Relaxed structures: Fm-3m LaTe(100) on I-42d CuBS2(110)

6 cells of LaTe(100) on 4 of CuBS2(110), with [011] along [001]; the film is strained by +2.6% and −1.5% in the plane and +0.1% along its normal. The learned potential PET-MAD placed the film on the substrate, for up to three pairs of terminations. DFT then relaxed up to 6 Å on each side of the interface, with the rest of the substrate held and the rest of the film rigid, and the same atoms of each slab alone.

The interface (44 B, 44 Cu, 24 La, 88 S and 24 Te atoms), relaxed in r2SCAN+rVV10:
224
Lattice="-7.1041 5.5453 0 -8.6573 -11.0907 0 0 0 44.8" pbc="T T F"
S -13.991 -4.948 6.978
S -8.274 -4.948 6.978
S -9.662 0.598 6.978
S -3.946 0.598 6.978
S -9.955 -7.499 7.603
S -11.342 -1.954 7.603
S -5.626 -1.954 7.603
S -7.014 3.591 7.603
Cu -13.349 -2.986 7.766
Cu -7.632 -2.986 7.766
Cu -9.02 2.559 7.766
Cu -3.304 2.559 7.766
B -15.342 -5.634 7.908
B -9.626 -5.634 7.908
B -11.014 -0.088 7.908
B -5.297 -0.088 7.908
S -9.478 -10.306 9.005
Cu -13.108 -5.516 9.006
Cu -7.392 -5.516 9.006
S -10.866 -4.761 9.005
S -5.15 -4.761 9.005
Cu -8.779 0.029 9.006
Cu -3.063 0.029 9.006
S -6.537 0.784 9.005
B -9.324 -8.367 9.201
B -10.712 -2.822 9.201
B -4.995 -2.822 9.201
B -6.383 2.723 9.201
S -7.496 -7.764 9.425
S -8.883 -2.219 9.425
S -3.167 -2.219 9.425
S -4.555 3.326 9.425
S -10.346 -7.793 10.777
S -11.734 -2.248 10.777
S -6.018 -2.248 10.777
S -7.406 3.298 10.777
B -12.205 -8.313 10.975
B -6.489 -8.313 10.975
Cu -10.042 -5.571 10.977
B -7.877 -2.768 10.975
B -2.16 -2.768 10.975
Cu -11.43 -0.026 10.977
Cu -5.713 -0.026 10.977
Cu -7.101 5.52 10.977
S -13.674 -4.705 11.128
S -7.957 -4.705 11.128
S -9.345 0.84 11.128
S -3.629 0.84 11.128
S -12.983 -7.478 12.537
S -7.267 -7.478 12.537
S -8.654 -1.933 12.537
S -2.938 -1.933 12.537
Cu -9.351 -8.318 12.723
B -12.903 -5.545 12.723
B -7.187 -5.545 12.723
Cu -10.739 -2.773 12.723
Cu -5.022 -2.773 12.723
B -8.575 0 12.723
B -2.858 0 12.723
Cu -6.41 2.773 12.723
S -11.047 -4.999 12.909
S -5.331 -4.999 12.909
S -6.719 0.547 12.909
S -1.002 0.547 12.909
S -13.906 -4.999 14.295
S -8.189 -4.999 14.295
S -9.577 0.547 14.295
S -3.861 0.547 14.295
Cu -6.493 -8.318 14.481
B -10.045 -5.545 14.481
B -4.329 -5.545 14.481
Cu -7.881 -2.773 14.481
Cu -2.164 -2.773 14.481
B -5.716 0 14.481
B 0 0 14.481
Cu -3.552 2.773 14.481
S -10.125 -7.478 14.667
S -11.512 -1.933 14.667
S -5.796 -1.933 14.667
S -7.184 3.612 14.667
S -9.431 -10.251 16.054
S -10.819 -4.706 16.054
S -5.102 -4.706 16.054
S -6.49 0.84 16.054
B -9.351 -8.318 16.24
Cu -12.903 -5.545 16.24
Cu -7.187 -5.545 16.24
B -10.739 -2.773 16.24
B -5.022 -2.773 16.24
Cu -8.575 0 16.24
Cu -2.858 0 16.24
B -6.41 2.773 16.24
S -7.495 -7.771 16.426
S -8.883 -2.226 16.426
S -3.167 -2.226 16.426
S -4.554 3.319 16.426
S -10.354 -7.771 17.813
S -11.741 -2.226 17.813
S -6.025 -2.226 17.813
S -7.413 3.319 17.813
B -6.493 -8.318 17.999
Cu -10.045 -5.545 17.999
Cu -4.329 -5.545 17.999
B -7.881 -2.773 17.999
B -2.164 -2.773 17.999
Cu -5.716 0 17.999
Cu 0 0 17.999
B -3.552 2.773 17.999
S -13.677 -4.706 18.184
S -7.96 -4.706 18.184
S -9.348 0.84 18.184
S -3.632 0.84 18.184
S -12.983 -7.478 19.571
S -7.267 -7.478 19.571
S -8.654 -1.933 19.571
S -2.938 -1.933 19.571
Cu -9.351 -8.318 19.757
B -12.903 -5.545 19.757
B -7.187 -5.545 19.757
Cu -10.739 -2.773 19.757
Cu -5.022 -2.773 19.757
B -8.575 0 19.757
B -2.858 0 19.757
Cu -6.41 2.773 19.757
S -11.047 -4.999 19.943
S -5.331 -4.999 19.943
S -6.719 0.547 19.943
S -1.002 0.547 19.943
S -13.907 -5.003 21.337
S -8.2 -4.999 21.337
S -9.579 0.558 21.312
S -3.852 0.56 21.334
B -10.057 -5.568 21.528
Cu -13.569 -2.776 21.488
Cu -7.836 -2.766 21.487
Cu -2.167 -2.762 21.529
B -11.423 -0.014 21.519
B -5.695 0.005 21.498
B -7.112 5.525 21.511
Cu -3.613 2.788 21.573
S -10.152 -7.494 21.692
S -11.487 -1.956 21.718
S -5.767 -1.935 21.697
S -7.179 3.603 21.738
S -9.457 -10.261 23.058
S -10.798 -4.74 23.138
S -5.066 -4.718 23.1
S -6.474 0.849 23.062
B -4.934 -2.767 23.248
Cu -8.522 0.001 23.178
B -9.345 -8.343 23.251
Cu -12.941 -5.48 23.347
Cu -7.168 -5.491 23.298
B -10.671 -2.822 23.262
Cu -2.897 0.018 23.317
S -7.503 -7.727 23.419
S -8.853 -2.207 23.449
B -6.406 2.794 23.356
S -3.147 -2.215 23.488
S -4.57 3.357 23.553
B -13.469 -3.119 24.517
B -7.696 -3.087 24.563
S -10.377 -7.826 24.812
S -5.992 -2.311 24.838
Cu -5.489 -0.1 24.798
S -11.772 -2.364 24.866
Cu -7.067 5.373 24.89
Cu -11.367 -0.157 25.048
S -7.491 3.194 24.964
B -2.28 -2.922 25.052
S -9.326 0.729 25.099
B -3.561 2.738 25.082
Cu -9.996 -5.638 25.185
S -13.816 -4.707 25.264
S -7.955 -4.72 25.259
S -3.553 0.822 25.317
La -4.583 -1.296 27.41
La -10.851 -8.715 27.493
La -8.461 1.654 27.55
La -14.082 -6.055 27.734
Te -10.926 -5.399 27.814
Te -4.591 -4.538 27.877
La -11.296 -2.172 27.872
Te -8.025 -1.695 27.903
Te -7.469 -8.199 27.985
La -7.745 -4.958 28.091
Te -1.486 -0.713 28.05
Te -5.315 1.852 28.104
Te -10.628 -8.676 31.026
Te -4.839 -1.306 30.979
Te -8.42 1.484 31.048
Te -14.156 -5.911 31.07
Te -11.282 -2.217 31.108
La -7.393 -8.193 31.171
La -10.923 -5.436 31.162
Te -7.734 -4.975 31.237
La -4.533 -4.549 31.167
La -8.073 -1.755 31.15
La -1.626 -0.821 31.211
La -5.188 1.927 31.224
Te -7.41 -8.225 34.303
Te -10.962 -5.453 34.303
Te -4.524 -4.528 34.303
Te -8.076 -1.756 34.303
Te -1.638 -0.832 34.303
Te -5.19 1.941 34.303
La -10.63 -8.688 34.448
La -14.182 -5.915 34.448
La -7.744 -4.991 34.448
La -11.296 -2.218 34.448
La -4.858 -1.294 34.448
La -8.411 1.479 34.448
La -7.417 -8.23 37.374
La -10.969 -5.457 37.374
La -4.531 -4.533 37.374
La -8.083 -1.76 37.374
La -1.645 -0.836 37.374
La -5.197 1.937 37.374
Te -10.633 -8.692 37.773
Te -14.185 -5.919 37.773
Te -7.748 -4.995 37.773
Te -11.3 -2.222 37.773
Te -4.862 -1.298 37.773
Te -8.414 1.475 37.773

The strained slab of Fm-3m LaTe(100) alone (24 La and 24 Te atoms), relaxed in r2SCAN+rVV10:
48
Lattice="-7.1041 5.5453 0 -8.6573 -11.0907 0 0 0 23.04" pbc="T T F"
Te -7.429 -8.267 6.476
Te -10.981 -5.494 6.476
Te -4.543 -4.57 6.476
Te -8.095 -1.797 6.476
Te -1.657 -0.873 6.476
Te -5.209 1.9 6.476
La -10.648 -8.729 6.921
La -14.2 -5.956 6.921
La -7.762 -5.032 6.921
La -11.314 -2.259 6.921
La -4.876 -1.335 6.921
La -8.428 1.438 6.921
La -7.425 -8.264 9.813
La -10.977 -5.491 9.813
La -4.539 -4.567 9.813
La -8.091 -1.794 9.813
La -1.654 -0.87 9.813
La -5.206 1.903 9.813
Te -10.644 -8.726 10.018
Te -14.196 -5.953 10.018
Te -7.758 -5.029 10.018
Te -11.31 -2.256 10.018
Te -4.873 -1.332 10.018
Te -8.425 1.441 10.018
Te -7.425 -8.258 13.062
Te -10.977 -5.486 13.062
Te -4.539 -4.561 13.062
Te -8.091 -1.789 13.062
Te -1.654 -0.865 13.062
Te -5.206 1.908 13.062
La -10.645 -8.721 13.207
La -14.198 -5.948 13.207
La -7.76 -5.024 13.207
La -11.312 -2.251 13.207
La -4.874 -1.327 13.207
La -8.426 1.445 13.207
La -7.432 -8.263 16.133
La -10.984 -5.49 16.133
La -4.546 -4.566 16.133
La -8.098 -1.793 16.133
La -1.661 -0.869 16.133
La -5.213 1.903 16.133
Te -10.649 -8.725 16.532
Te -14.201 -5.952 16.532
Te -7.763 -5.028 16.532
Te -11.315 -2.255 16.532
Te -4.877 -1.331 16.532
Te -8.429 1.441 16.532
